Relaxed point defects in Zr3Ta2C5 (R-3m)

Each is one defect in a periodic cell, named by the atoms that it adds and removes. Nearby atoms may have rearranged, and its site needn't be the most stable one. Unless it was free, the lattice is the bulk crystal's, which may come from another functional.

One interstitial Ga atom (C35GaTa14Zr21), relaxed in r2SCAN with the lattice free:
71
Lattice="-8.2078 -2.8595 0.0107 6.5541 -5.6839 -0.0119 24.5837 -4.7017 13.3347" pbc="T T T"
Zr -3.294 -5.685 0.029
Zr -0.003 -5.71 0.025
Zr 3.276 -5.7 0.003
Zr 6.439 -5.624 0.024
Zr -1.622 -2.863 0.015
Zr 1.647 -2.964 0.143
Zr -4.82 -2.81 0.144
C -0.013 -7.603 1.438
C 3.303 -7.578 1.437
C -1.638 -4.758 1.435
C 1.64 -4.784 1.448
C 4.924 -4.735 1.435
C -0.004 -1.911 1.432
C 3.292 -1.898 1.423
Ta 4.921 -6.672 2.659
Ta 1.639 -6.615 2.678
Ta 8.199 -6.628 2.66
Ta -0.018 -3.797 2.692
Ta 3.304 -3.786 2.694
Ta 6.591 -3.813 2.665
Ta 4.932 -0.976 2.675
C 4.928 -8.546 3.912
C 8.203 -8.538 3.899
C 3.279 -5.701 3.914
C 6.574 -5.689 3.903
C 9.847 -5.698 3.901
C 4.929 -2.855 3.912
C 8.211 -2.846 3.903
Zr 6.562 -7.591 5.306
Zr 9.843 -7.592 5.307
Zr 13.125 -7.577 5.285
Zr 1.65 -4.754 5.329
Zr 4.929 -4.748 5.296
Zr 8.212 -4.748 5.305
Zr 11.493 -4.74 5.283
C 11.488 -6.643 6.649
C 9.85 -9.491 6.667
C 13.135 -9.481 6.664
C 8.207 -6.65 6.665
C 14.786 -6.644 6.676
C 9.856 -3.781 6.673
C 13.12 -3.788 6.663
Zr 18.072 -8.552 7.996
Zr 11.517 -8.526 7.988
Zr 14.746 -8.528 7.991
Zr 9.85 -5.711 7.988
Zr 13.125 -5.689 8.024
Zr 16.411 -5.664 8.004
Zr 14.769 -2.833 8.013
C 14.721 -10.462 9.398
C 18.032 -10.45 9.428
C 13.141 -7.567 9.439
C 19.693 -7.547 9.424
C 14.786 -4.757 9.406
C 18.086 -4.689 9.394
C 16.413 -7.574 9.492
Ta 16.27 -9.805 10.613
Ta 19.856 -9.554 10.604
Ta 18.279 -6.375 10.602
Ta 18.073 -12.286 10.683
Ta 22.926 -9.548 10.725
Ta 14.694 -6.626 10.73
Ta 21.367 -6.591 10.696
C 16.594 -7.693 10.902
C 19.675 -11.351 11.945
C 24.603 -8.562 11.949
Ga 18.041 -8.529 11.915
C 21.319 -8.54 11.944
C 22.945 -11.206 12.003
C 22.817 -5.754 11.995
C 19.728 -5.635 11.952
